Relaxed structures: R-3m RbSmSe2(0001) on F-43m InP(111)B

4 cells of RbSmSe2(0001) on 4 of InP(111)B, with [11-20] along [10-1]; the film is strained by −3.0% and −3.0% in the plane and +1.9% along its normal. The learned potential PET-MAD placed the film on the substrate, for up to three pairs of terminations. DFT then relaxed up to 6 Å on each side of the interface, with the rest of the substrate held and the rest of the film rigid, and the same atoms of each slab alone.

The interface (28 In, 28 P, 12 Rb, 24 Se and 12 Sm atoms), relaxed in r2SCAN+rVV10:
104
Lattice="8.3241 0 0 -4.162 7.2089 0 0 0 64" pbc="T T F"
P -2.079 6.01 7.261
In -2.077 3.839 8.829
In -3.952 7.098 8.835
In -0.203 7.091 8.836
P 6.247 1.202 9.418
In 2.088 3.614 9.72
P 2.087 1.191 10.009
P -0.014 4.817 10.009
P 4.189 4.822 10.01
In 6.242 1.203 12.198
In 2.081 1.203 12.535
In 0.002 4.806 12.534
In 4.161 4.806 12.536
P 0 2.403 13.295
P 4.162 2.403 13.295
P -2.081 6.007 13.295
P 2.081 6.007 13.295
In 0 2.403 15.844
In 4.162 2.403 15.844
In -2.081 6.007 15.844
In 2.081 6.007 15.844
P 0 0 16.693
P 4.162 0 16.693
P -2.081 3.604 16.693
P 2.081 3.604 16.693
In 0 0 19.242
In 4.162 0 19.242
In -2.081 3.604 19.242
In 2.081 3.604 19.242
P 2.081 1.202 20.091
P 6.243 1.202 20.091
P 0 4.806 20.091
P 4.162 4.806 20.091
In 2.081 1.202 22.64
In 6.243 1.202 22.64
In 0 4.806 22.64
In 4.162 4.806 22.64
P 0 2.403 23.49
P 4.162 2.403 23.49
P -2.081 6.007 23.49
P 2.081 6.007 23.49
In -0.012 2.38 26.043
In 4.152 2.408 26.04
In -2.105 6.025 26.042
In 2.09 6.029 26.041
P 8.318 0 26.9
P -2.072 3.619 26.887
P 2.051 3.622 26.879
P -0.007 7.197 26.907
In 4.149 0.38 29.427
In 2.433 3.423 29.38
In 5.886 3.436 29.396
In 4.152 7.189 29.457
P 2.016 1.2 30.489
P 6.289 1.191 30.493
P 4.143 4.855 30.537
Rb -0.015 2.222 33.198
Rb 4.148 2.311 33.166
Se 2.066 1.076 35.495
Se 6.221 1.077 35.495
Se -0.024 4.676 35.484
Se 4.138 4.688 35.503
Sm 2.06 3.494 37.103
Sm 6.219 3.494 37.104
Sm -0.02 7.069 37.084
Sm 4.142 7.074 37.092
Se -0.022 2.275 38.775
Se 4.139 2.269 38.772
Se -2.1 5.892 38.777
Se 2.059 5.892 38.777
Rb 2.058 1.08 41.159
Rb 6.22 1.08 41.159
Rb -0.023 4.685 41.159
Rb 4.139 4.685 41.159
Se 2.057 3.482 43.553
Se 6.219 3.482 43.553
Se -0.024 7.087 43.553
Se 4.138 7.087 43.553
Sm -0.023 2.282 45.188
Sm 4.138 2.282 45.188
Sm -2.105 5.887 45.188
Sm 2.057 5.887 45.188
Se 2.058 1.081 46.824
Se 6.22 1.081 46.824
Se -0.023 4.685 46.824
Se 4.139 4.685 46.824
Rb 2.058 3.483 49.217
Rb 6.22 3.483 49.217
Rb -0.023 7.088 49.217
Rb 4.139 7.088 49.217
Se -0.024 2.281 51.611
Se 4.138 2.281 51.611
Se -2.105 5.886 51.611
Se 2.057 5.886 51.611
Sm 2.055 1.06 53.194
Sm 6.217 1.06 53.194
Sm -0.025 4.7 53.199
Sm 4.137 4.7 53.199
Se 2.057 3.497 54.77
Se 6.219 3.497 54.77
Se -0.02 7.073 54.767
Se 4.142 7.073 54.767
Rb -0.022 2.264 56.89
Rb 4.14 2.264 56.89

The strained slab of R-3m RbSmSe2(0001) alone (12 Rb, 24 Se and 12 Sm atoms), relaxed in r2SCAN+rVV10:
48
Lattice="8.3241 0 0 -4.162 7.2089 0 0 0 38.4" pbc="T T F"
Rb -0.02 2.297 7.454
Rb 4.141 2.297 7.454
Se 2.061 1.067 9.506
Se 6.223 1.067 9.506
Se -0.018 4.708 9.505
Se 4.144 4.708 9.505
Sm 2.061 3.508 11.147
Sm 6.223 3.508 11.147
Sm -0.021 7.074 11.149
Sm 4.141 7.074 11.149
Se -0.021 2.281 12.78
Se 4.141 2.281 12.78
Se -2.103 5.899 12.791
Se 2.059 5.899 12.791
Rb 2.062 1.085 15.172
Rb 6.224 1.085 15.172
Rb -0.019 4.689 15.172
Rb 4.143 4.689 15.172
Se 2.061 3.487 17.567
Se 6.223 3.487 17.567
Se -0.02 7.091 17.567
Se 4.142 7.091 17.567
Sm -0.019 2.287 19.202
Sm 4.143 2.287 19.202
Sm -2.1 5.891 19.202
Sm 2.062 5.891 19.202
Se 2.062 1.085 20.837
Se 6.224 1.085 20.837
Se -0.019 4.689 20.837
Se 4.143 4.689 20.837
Rb 2.062 3.488 23.231
Rb 6.224 3.488 23.231
Rb -0.019 7.092 23.231
Rb 4.143 7.092 23.231
Se -0.02 2.285 25.625
Se 4.142 2.285 25.625
Se -2.101 5.89 25.625
Se 2.061 5.89 25.625
Sm 2.059 1.064 27.207
Sm 6.221 1.064 27.207
Sm -0.021 4.704 27.212
Sm 4.141 4.704 27.212
Se 2.062 3.501 28.784
Se 6.224 3.501 28.784
Se -0.016 7.077 28.781
Se 4.146 7.077 28.781
Rb -0.018 2.269 30.903
Rb 4.144 2.269 30.903
